Relaxed surfaces of RhPt4Ga2 (Ibam)

Miller indices refer to the conventional cell with roughly a = 6.3 Å, b = 12.0 Å, c = 5.5 Å. A slab's termination, or an adsorbate's site, needn't be the most stable one. Unless it was free, the lattice is the bulk crystal's, which may come from another functional.

A (110) slab with H added as an adsorbate (8 Ga, 1 H, 16 Pt and 4 Rh atoms), relaxed in RPBE with the first 19 atoms held:
29
Lattice="5.6156 0 0 2.8078 6.9137 0 0 0 24.7239" pbc="T T F"
Pt 2.808 0.354 6.059
Ga 5.616 0.557 6.152
Pt 1.413 2.608 7.038
Pt 4.203 2.608 7.038
Pt 2.808 4.988 6.978
Ga 5.616 4.83 7.118
Rh 4.214 6.891 8.318
Rh 7.017 6.891 8.318
Ga 2.808 2.126 9.152
Pt 5.616 1.947 9.617
Pt 4.212 4.422 9.577
Pt 7.019 4.422 9.577
Ga 2.808 6.407 10.522
Pt 5.616 6.891 10.642
Pt 2.808 2.969 11.582
Ga 5.616 3.453 11.702
Pt 5.616 1 12.607
Pt 4.212 5.438 12.647
Pt 7.019 5.438 12.647
Ga 2.856 0.842 13.054
Rh 1.4 2.953 13.884
Rh 4.221 2.985 13.954
Ga 2.805 4.988 15.047
Pt 1.42 0.27 15.101
Pt 4.227 0.357 15.188
Pt 5.696 4.865 15.27
Ga 5.664 2.374 16.084
Pt 2.731 2.478 16.234
H 2.678 2.044 17.751

A (110) slab with H added as an adsorbate (8 Ga, 1 H, 16 Pt and 4 Rh atoms), relaxed in RPBE with the first 19 atoms held:
29
Lattice="5.6156 0 0 2.8078 6.9137 0 0 0 24.7239" pbc="T T F"
Pt 2.808 0.354 6.059
Ga 5.616 0.557 6.152
Pt 1.413 2.608 7.038
Pt 4.203 2.608 7.038
Pt 2.808 4.988 6.978
Ga 5.616 4.83 7.118
Rh 4.214 6.891 8.318
Rh 7.017 6.891 8.318
Ga 2.808 2.126 9.152
Pt 5.616 1.947 9.617
Pt 4.212 4.422 9.577
Pt 7.019 4.422 9.577
Ga 2.808 6.407 10.522
Pt 5.616 6.891 10.642
Pt 2.808 2.969 11.582
Ga 5.616 3.453 11.702
Pt 5.616 1 12.607
Pt 4.212 5.438 12.647
Pt 7.019 5.438 12.647
Ga 2.811 0.814 13.074
Rh 1.413 2.968 13.893
Rh 4.204 2.967 13.898
Ga 2.809 5.082 15.055
Pt 1.401 0.4 15.234
Pt 4.217 0.402 15.235
Pt 5.616 4.871 15.248
Ga 5.625 2.443 16.086
Pt 2.804 2.729 16.178
H 5.606 6.46 16.165

A (110) slab with OH added as an adsorbate (8 Ga, 1 H, 1 O, 16 Pt and 4 Rh atoms), relaxed in RPBE with the first 19 atoms held:
30
Lattice="5.6156 0 0 2.8078 6.9137 0 0 0 24.7239" pbc="T T F"
Pt 2.808 0.354 6.059
Ga 5.616 0.557 6.152
Pt 1.413 2.608 7.038
Pt 4.203 2.608 7.038
Pt 2.808 4.988 6.978
Ga 5.616 4.83 7.118
Rh 4.214 6.891 8.318
Rh 7.017 6.891 8.318
Ga 2.808 2.126 9.152
Pt 5.616 1.947 9.617
Pt 4.212 4.422 9.577
Pt 7.019 4.422 9.577
Ga 2.808 6.407 10.522
Pt 5.616 6.891 10.642
Pt 2.808 2.969 11.582
Ga 5.616 3.453 11.702
Pt 5.616 1 12.607
Pt 4.212 5.438 12.647
Pt 7.019 5.438 12.647
Ga 2.796 0.825 13.052
Rh 4.169 2.946 13.938
Rh 1.36 2.987 13.948
Ga 2.802 5.054 15.084
Pt 4.194 0.336 15.176
Pt 1.391 0.418 15.151
Pt 5.546 4.937 15.174
Ga 5.517 2.439 16.172
Pt 2.901 2.669 16.224
O 1.174 2.629 17.678
H 6.71 3.525 18.052

A (110) slab with OH added as an adsorbate (8 Ga, 1 H, 1 O, 16 Pt and 4 Rh atoms), relaxed in RPBE with the first 19 atoms held:
30
Lattice="5.6156 0 0 2.8078 6.9137 0 0 0 24.7239" pbc="T T F"
Pt 2.808 0.354 6.059
Ga 5.616 0.557 6.152
Pt 1.413 2.608 7.038
Pt 4.203 2.608 7.038
Pt 2.808 4.988 6.978
Ga 5.616 4.83 7.118
Rh 4.214 6.891 8.318
Rh 7.017 6.891 8.318
Ga 2.808 2.126 9.152
Pt 5.616 1.947 9.617
Pt 4.212 4.422 9.577
Pt 7.019 4.422 9.577
Ga 2.808 6.407 10.522
Pt 5.616 6.891 10.642
Pt 2.808 2.969 11.582
Ga 5.616 3.453 11.702
Pt 5.616 1 12.607
Pt 4.212 5.438 12.647
Pt 7.019 5.438 12.647
Ga 2.808 0.827 13.052
Rh 1.375 2.961 13.927
Rh 4.24 2.961 13.927
Ga 2.808 5.076 15.093
Pt 1.408 0.396 15.169
Pt 4.208 0.396 15.169
Pt 5.616 4.936 15.181
Pt 2.808 2.68 16.15
Ga 5.616 2.461 16.239
O 5.616 2.562 18.088
H 5.616 1.674 18.486

A (110) slab (8 Ga, 16 Pt and 4 Rh atoms), relaxed in RPBE with the first 19 atoms held:
28
Lattice="5.6156 0 0 2.8078 6.9137 0 0 0 24.7239" pbc="T T F"
Pt 2.808 0.354 6.059
Ga 5.616 0.557 6.152
Pt 1.413 2.608 7.038
Pt 4.203 2.608 7.038
Pt 2.808 4.988 6.978
Ga 5.616 4.83 7.118
Rh 4.214 6.891 8.318
Rh 7.017 6.891 8.318
Ga 2.808 2.126 9.152
Pt 5.616 1.947 9.617
Pt 4.212 4.422 9.577
Pt 7.019 4.422 9.577
Ga 2.808 6.407 10.522
Pt 5.616 6.891 10.642
Pt 2.808 2.969 11.582
Ga 5.616 3.453 11.702
Pt 5.616 1 12.607
Pt 4.212 5.438 12.647
Pt 7.019 5.438 12.647
Ga 2.779 0.824 13.062
Rh 1.405 2.983 13.93
Rh 4.207 2.958 13.886
Pt 4.201 0.302 15.145
Ga 2.815 5.027 15.104
Pt 1.414 0.366 15.204
Pt 5.565 4.869 15.254
Ga 5.589 2.378 16.069
Pt 2.87 2.582 16.168

A (112) slab (12 Ga, 24 Pt and 6 Rh atoms), relaxed in RPBE with the first 14 atoms held:
42
Lattice="7.4621 0 0 -0.1104 11.7111 0 0 0 21.1127" pbc="T T F"
Ga 5.826 10.159 9.685
Pt 2.598 4.234 9.892
Pt 7.245 5.358 9.98
Pt 3.459 11.213 9.98
Ga 4.589 5.881 10.294
Pt 0.637 11.269 10.347
Rh 5.877 0.995 10.556
Rh 2.091 6.85 10.556
Ga 3.38 1.965 10.819
Pt 7.222 8.287 10.765
Pt 0.723 2.487 11.132
Pt 4.399 8.343 11.132
Pt 5.37 3.611 11.22
Ga 2.032 9.397 11.427
Ga 3.485 3.634 7.458
Pt 4.746 10.347 7.52
Pt 0.954 4.491 7.672
Pt 5.625 4.98 7.776
Ga 2.023 11.149 7.784
Pt 0.069 9.447 7.859
Rh 6.97 0.361 8.055
Pt 4.474 1.381 8.059
Rh 3.184 6.187 8.103
Ga 0.632 7.024 8.153
Pt 5.419 7.691 8.468
Pt 1.774 1.841 8.605
Pt 2.707 8.775 8.639
Ga 6.636 2.83 8.758
Ga 1.332 5.015 12.355
Pt 6.195 6.004 12.508
Pt 5.151 10.781 12.473
Pt 2.55 0.154 12.644
Ga 7.336 0.822 12.96
Rh 4.784 1.659 13.01
Pt 3.495 6.464 13.054
Rh 0.998 7.484 13.058
Pt 2.344 2.865 13.336
Ga 5.835 8.407 13.329
Pt 0.327 10.109 13.254
Pt 7.014 3.354 13.441
Pt 3.112 9.209 13.592
Ga 4.483 4.211 13.655

A (112) slab with H added as an adsorbate (12 Ga, 1 H, 24 Pt and 6 Rh atoms), relaxed in RPBE with the first 22 atoms held:
43
Lattice="7.4621 0 0 -0.1104 11.7111 0 0 0 21.1127" pbc="T T F"
Ga 3.485 3.634 6.208
Pt 4.746 10.347 6.27
Pt 0.954 4.491 6.422
Pt 5.625 4.98 6.526
Ga 2.023 11.149 6.534
Pt 0.069 9.447 6.609
Rh 6.97 0.361 6.805
Pt 4.474 1.381 6.809
Rh 3.184 6.187 6.853
Ga 0.632 7.024 6.903
Pt 5.419 7.691 7.218
Pt 1.774 1.841 7.355
Pt 2.707 8.775 7.389
Ga 6.636 2.83 7.508
Ga 5.826 10.159 8.435
Pt 2.598 4.234 8.642
Pt 7.245 5.358 8.73
Pt 3.459 11.213 8.73
Ga 4.589 5.881 9.044
Pt 0.637 11.269 9.097
Rh 5.877 0.995 9.306
Rh 2.091 6.85 9.306
Pt 7.099 8.105 9.472
Ga 3.284 1.935 9.59
Pt 0.626 2.573 9.702
Pt 5.299 3.602 9.848
Pt 4.361 8.387 9.781
Ga 1.903 9.296 9.883
Ga 1.349 5.037 11.111
Pt 6.141 5.948 11.238
Pt 5.085 10.78 11.207
Pt 2.519 0.149 11.406
Ga 7.349 0.847 11.608
Rh 4.751 1.671 11.712
Rh 0.917 7.447 11.803
Pt 0.254 10.092 11.787
Pt 3.539 6.526 11.913
Pt 2.265 2.832 12.002
Ga 5.76 8.371 12.012
Pt 6.979 3.341 12.086
Pt 2.964 9.295 12.146
Ga 4.408 4.187 12.319
H 2.41 7.713 12.868

A (112) slab with H added as an adsorbate (12 Ga, 1 H, 24 Pt and 6 Rh atoms), relaxed in RPBE with the first 22 atoms held:
43
Lattice="7.4621 0 0 -0.1104 11.7111 0 0 0 21.1127" pbc="T T F"
Ga 3.485 3.634 6.208
Pt 4.746 10.347 6.27
Pt 0.954 4.491 6.422
Pt 5.625 4.98 6.526
Ga 2.023 11.149 6.534
Pt 0.069 9.447 6.609
Rh 6.97 0.361 6.805
Pt 4.474 1.381 6.809
Rh 3.184 6.187 6.853
Ga 0.632 7.024 6.903
Pt 5.419 7.691 7.218
Pt 1.774 1.841 7.355
Pt 2.707 8.775 7.389
Ga 6.636 2.83 7.508
Ga 5.826 10.159 8.435
Pt 2.598 4.234 8.642
Pt 7.245 5.358 8.73
Pt 3.459 11.213 8.73
Ga 4.589 5.881 9.044
Pt 0.637 11.269 9.097
Rh 5.877 0.995 9.306
Rh 2.091 6.85 9.306
Pt 7.101 8.096 9.462
Ga 3.291 1.943 9.573
Pt 0.648 2.58 9.733
Pt 4.369 8.401 9.793
Pt 5.339 3.607 9.876
Ga 1.9 9.303 9.851
Ga 1.326 4.991 11.078
Pt 5.059 10.804 11.243
Pt 6.133 5.948 11.265
Pt 2.464 0.17 11.383
Ga 7.27 0.818 11.572
Rh 4.679 1.715 11.706
Pt 3.467 6.534 11.781
Rh 0.922 7.452 11.757
Pt 0.258 10.076 11.803
Ga 5.757 8.384 12.006
Pt 2.92 9.267 12.1
Pt 2.253 2.841 12.193
Pt 6.945 3.317 12.155
Ga 4.385 4.225 12.341
H 0.843 3.189 13.233

A (112) slab with H added as an adsorbate (12 Ga, 1 H, 24 Pt and 6 Rh atoms), relaxed in RPBE with the first 22 atoms held:
43
Lattice="7.4621 0 0 -0.1104 11.7111 0 0 0 21.1127" pbc="T T F"
Ga 3.485 3.634 6.208
Pt 4.746 10.347 6.27
Pt 0.954 4.491 6.422
Pt 5.625 4.98 6.526
Ga 2.023 11.149 6.534
Pt 0.069 9.447 6.609
Rh 6.97 0.361 6.805
Pt 4.474 1.381 6.809
Rh 3.184 6.187 6.853
Ga 0.632 7.024 6.903
Pt 5.419 7.691 7.218
Pt 1.774 1.841 7.355
Pt 2.707 8.775 7.389
Ga 6.636 2.83 7.508
Ga 5.826 10.159 8.435
Pt 2.598 4.234 8.642
Pt 7.245 5.358 8.73
Pt 3.459 11.213 8.73
Ga 4.589 5.881 9.044
Pt 0.637 11.269 9.097
Rh 5.877 0.995 9.306
Rh 2.091 6.85 9.306
Pt 7.092 8.092 9.506
Ga 3.29 1.937 9.578
Pt 0.626 2.561 9.707
Pt 5.296 3.605 9.849
Pt 4.361 8.367 9.796
Ga 1.902 9.292 9.85
Ga 1.311 5.034 11.062
Pt 6.142 5.95 11.244
Pt 5.093 10.774 11.198
Pt 2.463 0.182 11.387
Ga 7.319 0.829 11.618
Rh 4.735 1.672 11.708
Rh 0.989 7.444 11.814
Pt 0.253 10.061 11.775
Pt 2.275 2.876 11.986
Pt 3.601 6.626 12.044
Pt 6.971 3.333 12.085
Ga 5.765 8.358 12.05
Pt 2.938 9.337 12.099
Ga 4.413 4.22 12.324
H 2.186 6.896 13.01

A (112) slab with OH added as an adsorbate (12 Ga, 1 H, 1 O, 24 Pt and 6 Rh atoms), relaxed in RPBE with the first 22 atoms held:
44
Lattice="7.4621 0 0 -0.1104 11.7111 0 0 0 21.1127" pbc="T T F"
Ga 3.485 3.634 6.208
Pt 4.746 10.347 6.27
Pt 0.954 4.491 6.422
Pt 5.625 4.98 6.526
Ga 2.023 11.149 6.534
Pt 0.069 9.447 6.609
Rh 6.97 0.361 6.805
Pt 4.474 1.381 6.809
Rh 3.184 6.187 6.853
Ga 0.632 7.024 6.903
Pt 5.419 7.691 7.218
Pt 1.774 1.841 7.355
Pt 2.707 8.775 7.389
Ga 6.636 2.83 7.508
Ga 5.826 10.159 8.435
Pt 2.598 4.234 8.642
Pt 7.245 5.358 8.73
Pt 3.459 11.213 8.73
Ga 4.589 5.881 9.044
Pt 0.637 11.269 9.097
Rh 5.877 0.995 9.306
Rh 2.091 6.85 9.306
Ga 3.339 1.943 9.542
Pt 7.102 8.113 9.496
Pt 0.639 2.545 9.741
Pt 5.321 3.61 9.93
Ga 2.026 9.314 9.882
Pt 4.397 8.204 10.112
Ga 1.062 4.985 11.025
Pt 5.142 10.715 11.08
Pt 6.138 6.006 11.33
Pt 2.405 0.298 11.378
Ga 7.293 0.797 11.645
Pt 3.35 5.963 11.577
Rh 4.783 1.569 11.719
Pt 0.329 10.063 11.739
Rh 1.044 7.456 11.752
Pt 2.457 3.021 11.881
Pt 7.052 3.249 12.205
Pt 2.906 9.463 12.245
Ga 5.929 8.4 12.252
Ga 4.687 4.079 12.543
O 4.526 8.615 13.605
H 4.185 7.73 13.84

A (112) slab with OH added as an adsorbate (12 Ga, 1 H, 1 O, 24 Pt and 6 Rh atoms), relaxed in RPBE with the first 22 atoms held:
44
Lattice="7.4621 0 0 -0.1104 11.7111 0 0 0 21.1127" pbc="T T F"
Ga 3.485 3.634 6.208
Pt 4.746 10.347 6.27
Pt 0.954 4.491 6.422
Pt 5.625 4.98 6.526
Ga 2.023 11.149 6.534
Pt 0.069 9.447 6.609
Rh 6.97 0.361 6.805
Pt 4.474 1.381 6.809
Rh 3.184 6.187 6.853
Ga 0.632 7.024 6.903
Pt 5.419 7.691 7.218
Pt 1.774 1.841 7.355
Pt 2.707 8.775 7.389
Ga 6.636 2.83 7.508
Ga 5.826 10.159 8.435
Pt 2.598 4.234 8.642
Pt 7.245 5.358 8.73
Pt 3.459 11.213 8.73
Ga 4.589 5.881 9.044
Pt 0.637 11.269 9.097
Rh 5.877 0.995 9.306
Rh 2.091 6.85 9.306
Pt 7.116 8.115 9.503
Ga 3.277 1.926 9.589
Pt 0.619 2.586 9.697
Pt 5.279 3.592 9.823
Pt 4.397 8.383 9.821
Ga 1.947 9.293 9.844
Ga 1.285 5.072 11.092
Pt 6.086 5.989 11.197
Pt 5.118 10.764 11.25
Pt 2.562 0.181 11.429
Ga 7.355 0.893 11.624
Rh 4.772 1.68 11.713
Pt 0.303 10.154 11.666
Pt 3.435 6.536 11.797
Rh 0.872 7.48 11.839
Pt 2.282 2.873 11.967
Pt 6.968 3.388 12.072
Pt 2.935 9.278 12.129
Ga 4.413 4.231 12.301
Ga 5.505 8.346 12.261
O 6.842 8.002 13.631
H 7.141 8.818 14.074

A (112) slab (12 Ga, 24 Pt and 6 Rh atoms), relaxed in RPBE with the first 22 atoms held:
42
Lattice="7.4621 0 0 -0.1104 11.7111 0 0 0 21.1127" pbc="T T F"
Ga 3.485 3.634 6.208
Pt 4.746 10.347 6.27
Pt 0.954 4.491 6.422
Pt 5.625 4.98 6.526
Ga 2.023 11.149 6.534
Pt 0.069 9.447 6.609
Rh 6.97 0.361 6.805
Pt 4.474 1.381 6.809
Rh 3.184 6.187 6.853
Ga 0.632 7.024 6.903
Pt 5.419 7.691 7.218
Pt 1.774 1.841 7.355
Pt 2.707 8.775 7.389
Ga 6.636 2.83 7.508
Ga 5.826 10.159 8.435
Pt 2.598 4.234 8.642
Pt 7.245 5.358 8.73
Pt 3.459 11.213 8.73
Ga 4.589 5.881 9.044
Pt 0.637 11.269 9.097
Rh 5.877 0.995 9.306
Rh 2.091 6.85 9.306
Pt 7.105 8.095 9.472
Ga 3.277 1.931 9.594
Pt 0.622 2.583 9.698
Pt 5.29 3.601 9.848
Pt 4.374 8.384 9.785
Ga 1.909 9.304 9.848
Ga 1.331 5.015 11.126
Pt 5.11 10.773 11.223
Pt 6.135 5.932 11.27
Pt 2.536 0.126 11.408
Ga 7.352 0.834 11.601
Rh 4.748 1.665 11.712
Pt 3.475 6.5 11.775
Rh 0.93 7.455 11.769
Pt 0.294 10.082 11.801
Pt 2.252 2.802 12.006
Ga 5.784 8.37 12.004
Pt 6.964 3.327 12.091
Pt 2.959 9.228 12.091
Ga 4.381 4.184 12.315

A (011) slab with H added as an adsorbate (16 Ga, 1 H, 32 Pt and 8 Rh atoms), relaxed in RPBE with the first 37 atoms held:
57
Lattice="6.3828 0 0 0 13.4905 0 0 0 24.5519" pbc="T T F"
Rh 0.068 0.293 6.192
Ga 1.539 5.305 6.599
Ga 4.624 11.984 6.604
Pt 6.165 2.991 6.998
Pt 5.535 5.697 7.247
Pt 2.957 9.86 7.183
Pt 2.232 12.536 7.158
Pt 3.461 3.732 7.308
Pt 0.174 10.437 7.28
Pt 4.291 1.02 7.603
Ga 1.831 1.633 7.591
Pt 1.108 7.805 7.577
Ga 4.935 8.252 7.626
Rh 3.164 6.29 8.334
Rh 6.307 12.921 8.591
Pt 1.186 4.48 9.065
Pt 4.313 11.227 9.226
Ga 1.738 10.985 9.347
Ga 4.998 4.221 9.354
Pt 0.014 1.976 9.645
Pt 3.154 8.692 9.691
Pt 3.111 2.429 9.847
Pt 6.303 9.206 9.839
Pt 5.194 6.673 10.157
Pt 2.003 13.398 10.222
Ga 4.551 0.156 10.349
Ga 1.364 6.869 10.283
Rh 3.084 5.002 10.958
Rh 6.275 11.727 11.094
Ga 1.359 3.083 11.702
Pt 5.195 3.332 11.83
Ga 4.555 9.86 11.769
Pt 2.003 10.057 11.895
Pt 6.302 0.809 12.205
Pt 3.112 7.523 12.212
Pt 3.206 1.263 12.406
Pt 6.346 8.037 12.361
Ga 4.934 5.758 12.691
Ga 1.807 12.521 12.702
Pt 1.125 5.5 12.844
Pt 4.367 12.249 12.989
Rh 3.118 3.797 13.456
Rh 6.352 10.449 13.712
Ga 5.019 1.653 14.438
Pt 1.122 2.211 14.433
Ga 1.768 8.484 14.439
Pt 4.308 8.924 14.479
Pt 0.273 13.011 14.743
Pt 5.471 4.219 14.818
Pt 3.401 6.269 14.785
Pt 2.344 11.038 14.788
Pt 6.185 6.909 14.887
Pt 3.038 0.236 15.143
Ga 1.446 4.757 15.468
Ga 4.731 11.447 15.458
Rh 3.281 3.028 15.921
H 2.947 1.34 16.446

A (011) slab with H added as an adsorbate (16 Ga, 1 H, 32 Pt and 8 Rh atoms), relaxed in RPBE with the first 37 atoms held:
57
Lattice="6.3828 0 0 0 13.4905 0 0 0 24.5519" pbc="T T F"
Rh 0.068 0.293 6.192
Ga 1.539 5.305 6.599
Ga 4.624 11.984 6.604
Pt 6.165 2.991 6.998
Pt 5.535 5.697 7.247
Pt 2.957 9.86 7.183
Pt 2.232 12.536 7.158
Pt 3.461 3.732 7.308
Pt 0.174 10.437 7.28
Pt 4.291 1.02 7.603
Ga 1.831 1.633 7.591
Pt 1.108 7.805 7.577
Ga 4.935 8.252 7.626
Rh 3.164 6.29 8.334
Rh 6.307 12.921 8.591
Pt 1.186 4.48 9.065
Pt 4.313 11.227 9.226
Ga 1.738 10.985 9.347
Ga 4.998 4.221 9.354
Pt 0.014 1.976 9.645
Pt 3.154 8.692 9.691
Pt 3.111 2.429 9.847
Pt 6.303 9.206 9.839
Pt 5.194 6.673 10.157
Pt 2.003 13.398 10.222
Ga 4.551 0.156 10.349
Ga 1.364 6.869 10.283
Rh 3.084 5.002 10.958
Rh 6.275 11.727 11.094
Ga 1.359 3.083 11.702
Pt 5.195 3.332 11.83
Ga 4.555 9.86 11.769
Pt 2.003 10.057 11.895
Pt 6.302 0.809 12.205
Pt 3.112 7.523 12.212
Pt 3.206 1.263 12.406
Pt 6.346 8.037 12.361
Ga 4.931 5.747 12.707
Ga 1.817 12.516 12.704
Pt 1.126 5.501 12.831
Pt 4.373 12.277 12.989
Rh 3.123 3.805 13.463
Rh 6.338 10.455 13.71
Ga 5.02 1.623 14.436
Pt 1.121 2.208 14.411
Ga 1.754 8.472 14.426
Pt 4.308 8.922 14.472
Pt 0.293 13.01 14.74
Pt 3.376 6.287 14.786
Pt 2.339 11.011 14.794
Pt 5.434 4.202 14.892
Pt 6.167 6.876 14.875
Pt 3.033 0.233 15.218
Ga 1.444 4.727 15.446
Ga 4.718 11.474 15.444
Rh 3.279 2.943 15.872
H 2.829 0.417 16.773

A (011) slab with OH added as an adsorbate (16 Ga, 1 H, 1 O, 32 Pt and 8 Rh atoms), relaxed in RPBE with the first 37 atoms held:
58
Lattice="6.3828 0 0 0 13.4905 0 0 0 24.5519" pbc="T T F"
Rh 0.068 0.293 6.192
Ga 1.539 5.305 6.599
Ga 4.624 11.984 6.604
Pt 6.165 2.991 6.998
Pt 5.535 5.697 7.247
Pt 2.957 9.86 7.183
Pt 2.232 12.536 7.158
Pt 3.461 3.732 7.308
Pt 0.174 10.437 7.28
Pt 4.291 1.02 7.603
Ga 1.831 1.633 7.591
Pt 1.108 7.805 7.577
Ga 4.935 8.252 7.626
Rh 3.164 6.29 8.334
Rh 6.307 12.921 8.591
Pt 1.186 4.48 9.065
Pt 4.313 11.227 9.226
Ga 1.738 10.985 9.347
Ga 4.998 4.221 9.354
Pt 0.014 1.976 9.645
Pt 3.154 8.692 9.691
Pt 3.111 2.429 9.847
Pt 6.303 9.206 9.839
Pt 5.194 6.673 10.157
Pt 2.003 13.398 10.222
Ga 4.551 0.156 10.349
Ga 1.364 6.869 10.283
Rh 3.084 5.002 10.958
Rh 6.275 11.727 11.094
Ga 1.359 3.083 11.702
Pt 5.195 3.332 11.83
Ga 4.555 9.86 11.769
Pt 2.003 10.057 11.895
Pt 6.302 0.809 12.205
Pt 3.112 7.523 12.212
Pt 3.206 1.263 12.406
Pt 6.346 8.037 12.361
Ga 4.95 5.736 12.679
Ga 1.807 12.502 12.69
Pt 1.132 5.504 12.838
Pt 4.379 12.234 12.967
Rh 3.12 3.814 13.531
Rh 6.354 10.435 13.719
Pt 1.131 2.211 14.432
Ga 1.749 8.466 14.425
Ga 5.07 1.623 14.46
Pt 4.306 8.946 14.502
Pt 3.394 6.327 14.71
Pt 0.296 12.989 14.738
Pt 2.347 11.002 14.798
Pt 5.439 4.223 14.885
Pt 6.155 6.891 14.885
Pt 3.028 0.189 15.021
Ga 1.432 4.785 15.51
Ga 4.732 11.452 15.452
Rh 3.306 2.699 15.908
O 2.425 4.222 17.144
H 3.105 4.894 17.345

A (011) slab with OH added as an adsorbate (16 Ga, 1 H, 1 O, 32 Pt and 8 Rh atoms), relaxed in RPBE with the first 37 atoms held:
58
Lattice="6.3828 0 0 0 13.4905 0 0 0 24.5519" pbc="T T F"
Rh 0.068 0.293 6.192
Ga 1.539 5.305 6.599
Ga 4.624 11.984 6.604
Pt 6.165 2.991 6.998
Pt 5.535 5.697 7.247
Pt 2.957 9.86 7.183
Pt 2.232 12.536 7.158
Pt 3.461 3.732 7.308
Pt 0.174 10.437 7.28
Pt 4.291 1.02 7.603
Ga 1.831 1.633 7.591
Pt 1.108 7.805 7.577
Ga 4.935 8.252 7.626
Rh 3.164 6.29 8.334
Rh 6.307 12.921 8.591
Pt 1.186 4.48 9.065
Pt 4.313 11.227 9.226
Ga 1.738 10.985 9.347
Ga 4.998 4.221 9.354
Pt 0.014 1.976 9.645
Pt 3.154 8.692 9.691
Pt 3.111 2.429 9.847
Pt 6.303 9.206 9.839
Pt 5.194 6.673 10.157
Pt 2.003 13.398 10.222
Ga 4.551 0.156 10.349
Ga 1.364 6.869 10.283
Rh 3.084 5.002 10.958
Rh 6.275 11.727 11.094
Ga 1.359 3.083 11.702
Pt 5.195 3.332 11.83
Ga 4.555 9.86 11.769
Pt 2.003 10.057 11.895
Pt 6.302 0.809 12.205
Pt 3.112 7.523 12.212
Pt 3.206 1.263 12.406
Pt 6.346 8.037 12.361
Ga 4.932 5.747 12.702
Ga 1.882 12.499 12.654
Pt 1.122 5.504 12.825
Pt 4.471 12.276 13.173
Rh 3.118 3.82 13.452
Rh 0.032 10.435 13.749
Ga 1.777 8.517 14.429
Ga 5.045 1.598 14.478
Pt 1.079 2.27 14.468
Pt 4.332 8.918 14.464
Pt 0.371 12.984 14.673
Pt 3.392 6.3 14.774
Pt 2.467 11.084 14.767
Pt 5.431 4.224 14.883
Pt 6.196 6.889 14.877
Pt 2.945 0.336 15.044
Ga 1.444 4.774 15.467
Ga 4.865 11.169 15.704
Rh 3.271 2.982 15.847
O 5.124 11.521 17.48
H 6.059 11.412 17.723

A (011) slab (16 Ga, 32 Pt and 8 Rh atoms), relaxed in RPBE with the first 37 atoms held:
56
Lattice="6.3828 0 0 0 13.4905 0 0 0 24.5519" pbc="T T F"
Rh 0.068 0.293 6.192
Ga 1.539 5.305 6.599
Ga 4.624 11.984 6.604
Pt 6.165 2.991 6.998
Pt 5.535 5.697 7.247
Pt 2.957 9.86 7.183
Pt 2.232 12.536 7.158
Pt 3.461 3.732 7.308
Pt 0.174 10.437 7.28
Pt 4.291 1.02 7.603
Ga 1.831 1.633 7.591
Pt 1.108 7.805 7.577
Ga 4.935 8.252 7.626
Rh 3.164 6.29 8.334
Rh 6.307 12.921 8.591
Pt 1.186 4.48 9.065
Pt 4.313 11.227 9.226
Ga 1.738 10.985 9.347
Ga 4.998 4.221 9.354
Pt 0.014 1.976 9.645
Pt 3.154 8.692 9.691
Pt 3.111 2.429 9.847
Pt 6.303 9.206 9.839
Pt 5.194 6.673 10.157
Pt 2.003 13.398 10.222
Ga 4.551 0.156 10.349
Ga 1.364 6.869 10.283
Rh 3.084 5.002 10.958
Rh 6.275 11.727 11.094
Ga 1.359 3.083 11.702
Pt 5.195 3.332 11.83
Ga 4.555 9.86 11.769
Pt 2.003 10.057 11.895
Pt 6.302 0.809 12.205
Pt 3.112 7.523 12.212
Pt 3.206 1.263 12.406
Pt 6.346 8.037 12.361
Ga 4.928 5.741 12.709
Ga 1.803 12.506 12.706
Pt 1.124 5.504 12.826
Pt 4.376 12.248 12.99
Rh 3.113 3.809 13.464
Rh 6.358 10.443 13.71
Ga 1.748 8.487 14.432
Ga 5.026 1.618 14.467
Pt 1.102 2.219 14.463
Pt 4.304 8.931 14.491
Pt 0.263 13.001 14.75
Pt 3.37 6.299 14.776
Pt 2.342 11.036 14.821
Pt 5.424 4.202 14.896
Pt 6.158 6.876 14.872
Pt 2.976 0.251 15.048
Ga 1.435 4.743 15.45
Ga 4.735 11.413 15.46
Rh 3.263 2.951 15.866
